Relaxed structures from a DFT study of B on Ge's site next to Sb on Si's site in SiGe (F-43m)

They can include metastable forms and reference structures, such as a clean host or a free molecule. Learned potentials proposed many of the starting structures, and made any amorphous part.

A periodic cell (BGe127SbSi127), relaxed in HSE06:
256
Lattice="-11.1025 11.1025 11.1025 11.1025 -11.1025 11.1025 11.1025 11.1025 -11.1025" pbc="T T T"
Ge 8.327 8.328 -8.326
Si 9.714 6.938 -6.94
Si 12.479 9.708 -6.946
Si 9.708 12.48 -6.946
Ge 8.327 5.55 -5.551
Ge 5.549 8.327 -5.551
Ge 11.106 8.319 -5.548
Ge 8.319 11.106 -5.548
Si 9.714 4.163 -4.163
Si 6.938 6.938 -4.164
Si 12.494 6.934 -4.16
Si 4.162 9.715 -4.163
Si 9.708 9.708 -4.174
Si 6.934 12.495 -4.159
Ge 8.327 2.775 -2.775
Ge 13.876 2.776 -2.777
Ge 11.101 5.549 -2.773
Ge 5.55 5.55 -2.775
Ge 2.774 8.327 -2.775
Ge 8.324 8.325 -2.769
Ge 5.548 11.102 -2.773
Ge 11.036 11.037 -2.678
Si 15.265 1.387 -1.389
Si 6.939 4.164 -1.387
Si 12.488 4.162 -1.383
Si 4.163 6.94 -1.387
Si 9.715 6.937 -1.383
Si 6.936 9.716 -1.383
Si 4.161 12.489 -1.383
Ge 13.877 -0.001 -0.001
Ge 19.429 0.001 -0.002
Ge 5.552 2.775 0.001
Ge 11.095 2.776 0.008
Ge 16.652 2.777 -0.001
Ge 8.323 5.55 0.006
Ge 2.775 5.552 0.001
Ge 13.877 5.552 0.001
Ge 5.549 8.324 0.006
Ge 11.101 8.315 0.018
Ge 2.776 11.096 0.008
Ge 8.314 11.101 0.018
Ge 5.552 13.878 0.001
Ge 2.776 16.653 -0.001
Ge 0 19.43 -0.002
Si 4.168 -1.387 1.385
Si 15.266 -1.389 1.387
Si 20.816 -1.388 1.386
Si 1.391 1.392 1.383
Si 6.95 1.389 1.381
Si 12.49 1.387 1.388
Si 18.04 1.387 1.387
Si -1.387 4.169 1.385
Si 4.164 4.165 1.39
Si 9.702 4.161 1.403
Si 15.266 4.165 1.388
Si 6.935 6.936 1.396
Si 12.49 6.932 1.399
Si 1.388 6.951 1.381
Si 4.161 9.703 1.403
Si 9.713 9.714 1.396
Si 1.386 12.49 1.388
Si 6.932 12.491 1.399
Si 4.164 15.266 1.388
Si 1.387 18.041 1.387
Ge 0.003 0.004 2.768
Ge 5.569 -0.001 2.763
Ge 11.102 -0.002 2.774
Ge 16.652 0.001 2.776
Ge 2.775 2.775 2.777
Ge 8.305 2.777 2.8
Ge 13.877 2.777 2.776
Ge 5.547 5.548 2.788
Ge 11.099 5.547 2.784
Ge -0.002 5.569 2.763
Ge 2.777 8.306 2.8
Ge 8.324 8.325 2.781
Ge -0.002 11.102 2.774
Ge 5.547 11.099 2.784
Ge 2.776 13.877 2.776
Ge 0 16.652 2.776
Si 4.202 1.406 4.148
Si 1.405 4.203 4.148
Si 4.168 -4.166 4.164
Si 15.266 -4.164 4.162
Si 6.947 -1.389 4.162
Si 12.491 -1.397 4.154
Si 18.04 -1.388 4.162
Si 9.713 1.387 4.165
Si 15.265 1.388 4.163
Si -4.166 4.169 4.164
Si 6.902 4.157 4.202
Si 12.489 4.162 4.167
Si -1.389 6.948 4.162
Si 4.156 6.903 4.202
Si 9.708 6.935 4.17
Si 1.386 9.714 4.165
Si 6.934 9.709 4.169
Si -1.397 12.492 4.154
Si 4.161 12.49 4.167
Si 1.388 15.265 4.163
Ge 13.877 -5.552 5.55
Ge 5.569 -2.788 5.55
Ge 11.102 -2.777 5.549
Ge 2.873 -0.066 5.485
Ge 13.876 -0.005 5.546
Ge -0.066 2.874 5.485
Ge -2.788 5.569 5.55
Ge 13.878 5.56 5.544
Ge -2.777 11.102 5.549
Ge -0.006 13.877 5.546
Ge 5.559 13.879 5.544
Ge 8.326 0.003 5.554
Ge 5.497 2.794 5.625
Ge 11.1 2.775 5.554
Ge 16.651 2.779 5.55
Ge 2.794 5.497 5.625
Ge 8.318 5.548 5.558
Ge 0.003 8.327 5.554
Ge 5.547 8.318 5.558
Ge 11.1 8.326 5.551
Ge 2.774 11.101 5.554
Ge 8.325 11.101 5.551
Ge 2.778 16.651 5.55
Si 15.265 -6.94 6.938
Si 6.95 -4.17 6.939
Si 12.49 -4.163 6.938
Si 9.713 -1.386 6.937
Si 6.932 1.388 6.939
Si 12.49 1.385 6.936
Si 9.71 4.161 6.942
Si 15.264 4.169 6.937
Si 1.387 6.933 6.939
Si 6.913 6.914 6.947
Si 12.489 6.94 6.939
Si -4.171 6.951 6.939
Si -1.387 9.714 6.937
Si 4.161 9.711 6.942
Si 9.705 9.706 6.94
Si -4.163 12.49 6.938
Si 1.385 12.49 6.936
Si 6.939 12.49 6.938
Si 4.168 15.264 6.937
Si 4.202 -1.403 6.957
Si -1.404 4.203 6.957
Sb 1.541 1.542 7.093
Si 4.025 4.026 7.13
Ge 8.327 -8.326 8.325
Ge 13.876 -8.328 8.326
Ge 5.552 -5.55 8.326
Ge 11.095 -5.542 8.327
Ge 2.775 -2.774 8.326
Ge 8.306 -2.751 8.328
Ge 11.1 0.003 8.326
Ge 5.497 0.074 8.345
Ge -2.774 2.775 8.326
Ge 8.317 2.779 8.33
Ge 13.878 2.774 8.325
Ge 0.074 5.497 8.345
Ge 5.515 5.515 8.327
Ge -5.551 5.552 8.326
Ge 11.101 5.551 8.326
Ge -8.327 8.327 8.325
Ge -2.752 8.306 8.328
Ge 2.778 8.318 8.33
Ge 8.312 8.312 8.326
Ge -5.543 11.096 8.327
Ge 0.002 11.101 8.326
Ge 5.55 11.102 8.326
Ge 11.097 11.098 8.325
B 2.878 2.878 8.429
Si 4.025 1.579 9.577
Si 1.579 4.026 9.577
Si 9.714 -9.714 9.713
Si 6.939 -6.938 9.714
Si 12.488 -6.934 9.713
Si 4.164 -4.161 9.716
Si 9.702 -4.148 9.712
Si 12.489 -1.384 9.712
Si 6.902 -1.349 9.708
Si 9.71 1.391 9.712
Si -4.161 4.165 9.716
Si 6.933 4.171 9.721
Si 12.489 4.163 9.714
Si -6.939 6.94 9.714
Si -1.349 6.903 9.707
Si 4.17 6.934 9.721
Si 9.713 6.939 9.715
Si -9.715 9.715 9.713
Si -4.148 9.703 9.712
Si 1.391 9.711 9.712
Si 6.938 9.714 9.715
Si -6.934 12.489 9.713
Si -1.384 12.49 9.712
Si 1.405 -1.403 9.754
Si -1.404 1.406 9.754
Ge 2.794 0.074 11.048
Ge 0.074 2.794 11.048
Ge 11.101 -8.323 11.1
Ge 8.323 -5.545 11.101
Ge 5.547 -2.763 11.098
Ge 11.099 -2.767 11.098
Ge 8.318 0.007 11.099
Ge 5.515 2.777 11.066
Ge 11.101 2.775 11.102
Ge -2.763 5.548 11.098
Ge 2.776 5.515 11.066
Ge 8.328 5.553 11.103
Ge -5.545 8.324 11.101
Ge 0.006 8.318 11.099
Ge 5.552 8.329 11.103
Ge -8.324 11.102 11.1
Ge -2.767 11.099 11.098
Si 6.935 -4.155 12.486
Si 9.708 -1.381 12.486
Si 4.156 -1.349 12.454
Si 1.387 1.388 12.483
Si 6.913 1.397 12.464
Si -1.349 4.157 12.454
Si 4.17 4.171 12.485
Si 9.713 4.164 12.49
Si -4.155 6.936 12.486
Si 1.396 6.914 12.464
Si 6.94 6.94 12.491
Si -1.382 9.709 12.486
Ge 8.324 -8.32 13.875
Ge 5.549 -5.545 13.875
Ge 2.777 -2.751 13.857
Ge 8.324 -2.77 13.875
Ge 0.003 0.003 13.877
Ge 5.547 0.007 13.869
Ge -2.752 2.777 13.857
Ge 2.778 2.779 13.869
Ge 8.312 2.775 13.863
Ge 0.006 5.548 13.869
Ge -5.545 5.55 13.875
Ge 5.552 5.553 13.879
Ge -8.321 8.325 13.875
Ge -2.77 8.325 13.875
Ge 2.774 8.312 13.863
Si 4.161 -4.148 15.253
Si 1.386 -1.386 15.265
Si 6.934 -1.381 15.26
Si -1.387 1.387 15.264
Si 4.161 1.391 15.261
Si -4.148 4.162 15.253
Si 1.391 4.161 15.261
Si 6.938 4.164 15.264
Si -1.382 6.935 15.26
Ge 5.547 -2.767 16.65
Ge 2.774 0.003 16.652
Ge 0.002 2.775 16.652
Ge 5.55 2.775 16.652
Ge -2.767 5.547 16.65
Si 4.161 -1.384 18.041
Si 1.385 1.385 18.041
Si -1.384 4.162 18.041

A periodic cell (BGe127SbSi127), relaxed in DD-r2SCAN (7.7% exact exchange):
256
Lattice="-11.077 11.077 11.077 11.077 -11.077 11.077 11.077 11.077 -11.077" pbc="T T T"
Si 9.691 9.692 -9.693
Ge 8.308 8.309 -8.306
Si 9.691 6.922 -6.923
Si 6.922 9.692 -6.923
Si 12.451 9.685 -6.93
Si 9.684 12.451 -6.93
Ge 8.308 5.537 -5.537
Ge 13.849 5.536 -5.538
Ge 5.537 8.308 -5.537
Ge 11.08 8.3 -5.534
Ge 8.3 11.081 -5.534
Si 4.153 4.153 -4.154
Si 9.692 4.153 -4.153
Si 6.921 6.922 -4.154
Si 4.153 9.693 -4.153
Si 9.684 9.685 -4.164
Si 12.465 6.919 -4.149
Si 6.918 12.466 -4.149
Ge 2.768 2.768 -2.769
Ge 8.308 2.769 -2.768
Ge 13.845 2.769 -2.77
Ge 5.537 5.538 -2.768
Ge 11.076 5.536 -2.766
Ge 2.768 8.308 -2.768
Ge 8.304 8.305 -2.762
Ge 5.536 11.077 -2.765
Ge 2.769 13.845 -2.77
Ge 11.008 11.009 -2.67
Si 9.696 1.384 -1.386
Si 15.23 1.384 -1.385
Si 6.923 4.154 -1.383
Si 12.46 4.152 -1.379
Si 4.154 6.924 -1.383
Si 9.693 6.921 -1.379
Si 6.92 9.694 -1.379
Si 4.152 12.46 -1.379
Si 1.383 15.23 -1.385
Ge 2.772 0 -0.002
Ge 13.845 -0.001 0
Ge 19.385 0.001 -0.001
Ge 5.539 2.769 0.002
Ge 11.07 2.77 0.009
Ge 16.614 2.77 -0.001
Ge 2.768 5.54 0.001
Ge 8.304 5.537 0.007
Ge 13.846 5.54 0.002
Ge 5.537 8.305 0.007
Ge 11.075 8.295 0.019
Ge 2.769 11.071 0.009
Ge 8.295 11.076 0.019
Ge -0.001 13.846 0
Ge 5.539 13.846 0.002
Ge 2.77 16.615 -0.001
Ge 0.001 19.386 -0.001
Si 4.159 -1.383 1.383
Si 15.231 -1.386 1.385
Si 1.388 1.389 1.38
Si 6.934 1.386 1.378
Si 12.461 1.384 1.386
Si 17.998 1.384 1.384
Si -1.384 4.16 1.383
Si 4.155 4.156 1.388
Si 9.68 4.152 1.4
Si 15.231 4.155 1.386
Si 1.385 6.935 1.378
Si 6.919 6.92 1.394
Si 12.462 6.916 1.397
Si 4.151 9.681 1.4
Si 9.691 9.691 1.394
Si 1.383 12.462 1.386
Si 6.916 12.462 1.397
Si -1.386 15.231 1.385
Si 4.154 15.231 1.386
Si 1.384 17.999 1.384
Ge 0.003 0.004 2.762
Ge 5.556 -0.001 2.757
Ge 11.076 -0.002 2.769
Ge 16.614 0.001 2.77
Ge 2.769 2.769 2.771
Ge 8.287 2.771 2.793
Ge 13.845 2.77 2.77
Ge 5.535 5.535 2.782
Ge 11.074 5.535 2.779
Ge -0.002 5.557 2.757
Ge 2.77 8.288 2.793
Ge 8.305 8.306 2.775
Ge -0.002 11.077 2.769
Ge 5.534 11.074 2.779
Ge 2.77 13.846 2.77
Ge 0.001 16.614 2.77
Si 12.462 -1.393 4.146
Si 4.193 1.402 4.138
Si 1.402 4.193 4.138
Si -1.394 12.463 4.146
Si 4.159 -4.156 4.155
Si 15.231 -4.154 4.153
Si 6.932 -1.386 4.153
Si 9.691 1.384 4.156
Si 15.23 1.385 4.155
Si 6.888 4.148 4.192
Si -4.157 4.16 4.155
Si 12.461 4.152 4.159
Si -1.386 6.932 4.153
Si 4.147 6.888 4.192
Si 9.686 6.919 4.161
Si 1.383 9.692 4.156
Si 6.918 9.687 4.161
Si 4.152 12.461 4.159
Si -4.154 15.231 4.153
Si 1.385 15.23 4.155
Ge 13.845 -5.539 5.538
Ge 5.556 -2.781 5.538
Ge 11.076 -2.77 5.537
Ge 2.868 -0.068 5.471
Ge 8.307 0.003 5.542
Ge 13.845 -0.004 5.534
Ge 11.075 2.769 5.542
Ge 16.613 2.773 5.539
Ge -0.069 2.868 5.471
Ge 8.299 5.535 5.546
Ge 13.846 5.547 5.532
Ge -2.782 5.557 5.538
Ge 0.003 8.308 5.542
Ge 5.535 8.3 5.546
Ge 11.075 8.307 5.539
Ge -2.771 11.077 5.537
Ge 2.768 11.076 5.542
Ge 8.306 11.075 5.539
Ge -5.539 13.846 5.538
Ge -0.005 13.845 5.534
Ge 5.547 13.847 5.532
Ge 5.486 2.787 5.611
Ge 2.787 5.487 5.611
Si 9.696 -6.925 6.923
Si 6.934 -4.161 6.924
Si 12.461 -4.153 6.923
Si 4.193 -1.4 6.941
Si 9.691 -1.383 6.922
Si 6.916 1.385 6.924
Si 12.461 1.382 6.921
Si -1.401 4.193 6.941
Si 9.688 4.152 6.927
Si 15.229 4.159 6.922
Si -4.161 6.935 6.924
Si 1.384 6.917 6.924
Si 6.898 6.899 6.932
Si 12.46 6.924 6.924
Si -1.384 9.692 6.922
Si 4.151 9.688 6.927
Si 9.683 9.684 6.925
Si -4.154 12.462 6.923
Si 1.382 12.461 6.921
Si 6.923 12.461 6.923
Si 4.159 15.23 6.922
Sb 1.535 1.536 7.075
Si 4.02 4.021 7.112
Ge 8.308 -8.307 8.307
Ge 5.539 -5.537 8.308
Ge 11.07 -5.53 8.309
Ge 2.769 -2.768 8.308
Ge 8.287 -2.746 8.31
Ge 11.075 0.003 8.308
Ge 5.486 0.072 8.326
Ge -2.768 2.769 8.308
Ge 8.299 2.773 8.311
Ge -5.538 5.54 8.308
Ge 0.072 5.487 8.326
Ge 5.504 5.505 8.31
Ge 11.076 5.538 8.308
Ge -8.307 8.308 8.307
Ge -2.746 8.288 8.31
Ge 2.772 8.3 8.311
Ge 8.293 8.294 8.307
Ge -5.53 11.071 8.309
Ge 0.002 11.076 8.308
Ge 5.538 11.076 8.308
Ge 11.072 11.073 8.307
B 2.875 2.875 8.414
Si 4.02 1.573 9.56
Si 1.572 4.021 9.56
Si 9.692 -9.692 9.692
Si 6.923 -6.922 9.693
Si 12.46 -6.918 9.691
Si 4.155 -4.151 9.694
Si 9.68 -4.139 9.691
Si 1.402 -1.4 9.732
Si 12.461 -1.38 9.691
Si 6.888 -1.347 9.686
Si -1.401 1.402 9.732
Si 9.688 1.388 9.691
Si -4.152 4.156 9.694
Si 6.918 4.161 9.7
Si -6.923 6.924 9.693
Si -1.347 6.888 9.687
Si 4.161 6.919 9.7
Si 9.691 6.923 9.693
Si -9.692 9.693 9.692
Si -4.139 9.681 9.691
Si 1.388 9.689 9.691
Si 6.923 9.691 9.693
Si -6.918 12.46 9.691
Ge 2.787 0.072 11.025
Ge 0.072 2.787 11.025
Ge 5.504 2.771 11.044
Ge 2.77 5.505 11.044
Ge 11.076 -8.304 11.075
Ge 8.304 -5.532 11.076
Ge 5.535 -2.756 11.074
Ge 11.073 -2.76 11.073
Ge 8.299 0.007 11.074
Ge -2.757 5.535 11.074
Ge 8.31 5.54 11.079
Ge -5.533 8.305 11.076
Ge 0.006 8.3 11.074
Ge 5.54 8.31 11.079
Ge -2.761 11.074 11.074
Si 4.147 -1.347 12.427
Si 6.898 1.393 12.438
Si -1.347 4.148 12.427
Si 1.393 6.899 12.438
Si 6.919 -4.145 12.459
Si 9.686 -1.378 12.458
Si 1.384 1.385 12.456
Si 4.161 4.161 12.457
Si -4.146 6.92 12.459
Si 6.924 6.925 12.463
Si -1.379 9.687 12.458
Ge 8.304 -8.301 13.844
Ge 5.537 -5.532 13.844
Ge 8.305 -2.763 13.844
Ge 2.77 -2.746 13.827
Ge 0.003 0.003 13.846
Ge 5.535 0.007 13.838
Ge -2.746 2.771 13.827
Ge 2.772 2.773 13.838
Ge 8.293 2.769 13.833
Ge -5.533 5.537 13.844
Ge 0.006 5.535 13.838
Ge 5.54 5.54 13.849
Ge -8.302 8.305 13.844
Ge -2.764 8.306 13.844
Ge 2.768 8.294 13.833
Si 4.152 -4.139 15.22
Si 1.383 -1.383 15.23
Si 6.918 -1.378 15.226
Si -1.383 1.383 15.23
Si 4.151 1.388 15.227
Si -4.139 4.152 15.22
Si 1.388 4.152 15.227
Si -1.379 6.919 15.226
Ge 5.534 -2.76 16.613
Ge 2.768 0.003 16.614
Ge 0.002 2.769 16.614
Ge -2.761 5.535 16.613
Si 4.152 -1.38 18
Si 1.382 1.382 18

A periodic cell (BGe127SbSi127), relaxed in r2SCAN:
256
Lattice="-11.0935 11.0935 11.0935 11.0935 -11.0935 11.0935 11.0935 11.0935 -11.0935" pbc="T T T"
Si 9.705 9.706 -9.707
Ge 8.32 8.321 -8.318
Si 9.705 6.932 -6.933
Si 6.931 9.706 -6.933
Si 12.469 9.699 -6.941
Si 9.698 12.47 -6.941
Ge 8.32 5.545 -5.545
Ge 13.869 5.544 -5.547
Ge 5.544 8.321 -5.545
Ge 11.096 8.313 -5.542
Ge 8.311 11.097 -5.542
Si 9.706 4.159 -4.159
Si 6.931 6.932 -4.16
Si 12.484 6.929 -4.155
Si 4.158 9.707 -4.159
Si 9.698 9.699 -4.17
Si 6.928 12.485 -4.155
Ge 2.771 2.772 -2.773
Ge 8.32 2.773 -2.772
Ge 13.865 2.773 -2.774
Ge 5.544 5.546 -2.772
Ge 11.092 5.544 -2.769
Ge 2.771 8.321 -2.772
Ge 8.316 8.317 -2.766
Ge 5.543 11.093 -2.769
Ge 2.772 13.866 -2.774
Ge 11.023 11.024 -2.672
Si 9.71 1.386 -1.388
Si 15.252 1.386 -1.387
Si 6.933 4.16 -1.385
Si 12.478 4.159 -1.381
Si 4.159 6.934 -1.385
Si 9.707 6.931 -1.38
Si 6.93 9.708 -1.38
Si 4.158 12.479 -1.381
Si 1.385 15.253 -1.387
Ge 2.776 0 -0.002
Ge 13.865 -0.001 0
Ge 19.413 0.001 -0.001
Ge 5.547 2.773 0.002
Ge 11.086 2.774 0.009
Ge 16.638 2.774 -0.001
Ge 2.772 5.548 0.002
Ge 8.316 5.545 0.007
Ge 13.866 5.548 0.002
Ge 5.544 8.317 0.007
Ge 11.091 8.307 0.019
Ge 2.773 11.087 0.009
Ge 8.306 11.092 0.019
Ge -0.002 13.866 0
Ge 5.547 13.867 0.002
Ge 2.773 16.639 0
Ge 0 19.414 -0.001
Si 4.165 -1.385 1.385
Si 15.253 -1.387 1.387
Si 1.39 1.391 1.383
Si 6.944 1.388 1.38
Si 12.479 1.386 1.388
Si 18.024 1.386 1.386
Si -1.387 4.166 1.385
Si 4.16 4.162 1.39
Si 9.694 4.158 1.403
Si 15.253 4.161 1.388
Si 1.386 6.945 1.38
Si 6.929 6.93 1.396
Si 12.48 6.926 1.399
Si 4.157 9.695 1.403
Si 9.705 9.706 1.396
Si 1.385 12.48 1.388
Si 6.925 12.481 1.399
Si -1.389 15.254 1.387
Si 4.16 15.254 1.388
Si 1.385 18.026 1.386
Ge 0.003 0.004 2.766
Ge 5.564 -0.001 2.761
Ge 11.092 -0.002 2.773
Ge 16.638 0.001 2.775
Ge 2.772 2.773 2.776
Ge 8.299 2.775 2.798
Ge 13.865 2.774 2.775
Ge 5.542 5.543 2.787
Ge 11.089 5.543 2.783
Ge -0.002 5.565 2.761
Ge 2.774 8.3 2.798
Ge 8.317 8.318 2.78
Ge -0.003 11.093 2.773
Ge 5.542 11.09 2.783
Ge 2.773 13.866 2.774
Ge 0 16.639 2.775
Si 4.199 1.404 4.145
Si 1.403 4.2 4.145
Si 4.165 -4.162 4.162
Si 15.253 -4.16 4.16
Si 6.942 -1.387 4.16
Si 12.48 -1.395 4.152
Si 9.705 1.386 4.162
Si 15.252 1.387 4.161
Si -4.163 4.166 4.162
Si 6.897 4.154 4.199
Si 12.479 4.158 4.165
Si -1.389 6.943 4.16
Si 4.153 6.898 4.199
Si 9.7 6.929 4.167
Si 1.384 9.706 4.162
Si 6.928 9.701 4.167
Si -1.396 12.481 4.152
Si 4.157 12.48 4.165
Si -4.161 15.254 4.16
Si 1.386 15.253 4.161
Ge 13.865 -5.547 5.547
Ge 5.564 -2.786 5.546
Ge 11.092 -2.774 5.546
Ge 2.873 -0.069 5.478
Ge 13.864 -0.004 5.543
Ge 16.637 2.777 5.547
Ge -0.07 2.874 5.478
Ge -2.787 5.565 5.546
Ge 13.866 5.556 5.541
Ge 11.091 8.319 5.547
Ge -2.775 11.093 5.546
Ge 8.318 11.092 5.547
Ge -5.548 13.866 5.547
Ge -0.006 13.866 5.543
Ge 5.554 13.867 5.54
Ge 8.319 0.003 5.55
Ge 5.493 2.792 5.62
Ge 11.091 2.773 5.55
Ge 2.79 5.494 5.62
Ge 8.311 5.544 5.554
Ge 0.002 8.32 5.55
Ge 5.542 8.312 5.554
Ge 2.772 11.092 5.55
Si 9.71 -6.935 6.934
Si 15.252 -6.934 6.933
Si 6.944 -4.167 6.935
Si 12.479 -4.159 6.933
Si 9.705 -1.385 6.933
Si 6.926 1.387 6.934
Si 12.479 1.384 6.932
Si 9.702 4.158 6.938
Si 15.251 4.166 6.933
Si -4.168 6.945 6.935
Si 1.386 6.927 6.934
Si 6.908 6.909 6.942
Si 12.478 6.934 6.934
Si -1.386 9.706 6.933
Si 4.157 9.703 6.937
Si 9.697 9.698 6.935
Si -4.16 12.48 6.933
Si 1.383 12.48 6.931
Si 6.933 12.479 6.934
Si 4.164 15.252 6.932
Si 4.199 -1.403 6.952
Si -1.404 4.2 6.952
Sb 1.538 1.539 7.086
Si 4.025 4.027 7.124
Ge 8.32 -8.319 8.32
Ge 5.547 -5.546 8.32
Ge 11.086 -5.538 8.321
Ge 2.773 -2.772 8.321
Ge 8.299 -2.75 8.322
Ge 11.091 0.003 8.32
Ge 5.493 0.073 8.339
Ge -2.773 2.773 8.321
Ge 8.311 2.777 8.324
Ge -5.547 5.548 8.321
Ge 0.072 5.494 8.339
Ge 5.512 5.513 8.323
Ge 11.092 5.547 8.32
Ge -8.32 8.321 8.32
Ge -2.751 8.3 8.322
Ge 2.776 8.312 8.324
Ge 8.305 8.306 8.32
Ge -5.539 11.087 8.321
Ge 0.002 11.092 8.32
Ge 5.545 11.093 8.32
Ge 11.088 11.089 8.319
B 2.88 2.881 8.429
Si 4.025 1.576 9.574
Si 1.575 4.027 9.574
Si 9.706 -9.706 9.707
Si 6.933 -6.932 9.707
Si 12.477 -6.928 9.706
Si 4.161 -4.158 9.709
Si 9.694 -4.145 9.705
Si 1.403 -1.403 9.747
Si 12.479 -1.382 9.705
Si 6.897 -1.348 9.701
Si -1.404 1.404 9.747
Si 9.702 1.39 9.705
Si -4.158 4.162 9.709
Si 6.928 4.168 9.715
Si -6.933 6.934 9.708
Si -1.349 6.898 9.701
Si 4.166 6.929 9.715
Si 9.705 6.934 9.708
Si -9.707 9.707 9.707
Si -4.146 9.695 9.705
Si 1.389 9.703 9.705
Si 6.932 9.706 9.708
Si -6.929 12.479 9.706
Ge 2.79 0.072 11.042
Ge 0.072 2.791 11.042
Ge 11.092 -8.317 11.092
Ge 8.316 -5.54 11.093
Ge 5.542 -2.761 11.09
Ge 11.089 -2.764 11.09
Ge 8.311 0.007 11.091
Ge 5.512 2.775 11.061
Ge -2.761 5.543 11.091
Ge 2.774 5.513 11.061
Ge 8.321 5.549 11.096
Ge -5.541 8.317 11.093
Ge 0.006 8.312 11.091
Ge 5.547 8.323 11.096
Ge -2.765 11.091 11.09
Si 4.153 -1.349 12.446
Si -1.349 4.154 12.446
Si 6.929 -4.152 12.477
Si 9.7 -1.38 12.476
Si 1.386 1.387 12.474
Si 6.908 1.395 12.456
Si 4.166 4.168 12.476
Si -4.152 6.93 12.477
Si 1.394 6.909 12.457
Si 6.934 6.935 12.482
Si -1.381 9.701 12.476
Ge 2.774 -2.75 13.847
Ge -2.751 2.775 13.847
Ge 8.316 -8.313 13.864
Ge 5.544 -5.54 13.865
Ge 8.317 -2.767 13.865
Ge 0.002 0.003 13.867
Ge 5.542 0.007 13.859
Ge 2.776 2.777 13.859
Ge 8.305 2.773 13.853
Ge -5.541 5.546 13.865
Ge 0.006 5.544 13.859
Ge 5.547 5.549 13.87
Ge -8.314 8.317 13.864
Ge -2.769 8.318 13.865
Ge 2.772 8.306 13.854
Si 4.157 -4.145 15.243
Si 6.928 -1.38 15.248
Si -4.146 4.158 15.242
Si -1.381 6.929 15.248
Si 1.384 -1.385 15.253
Si -1.386 1.385 15.253
Si 4.157 1.39 15.25
Si 1.389 4.158 15.25
Ge 5.542 -2.764 16.638
Ge 2.772 0.003 16.639
Ge 0.002 2.773 16.639
Ge -2.765 5.543 16.638
Si 4.157 -1.382 18.027
Si 1.383 1.384 18.027
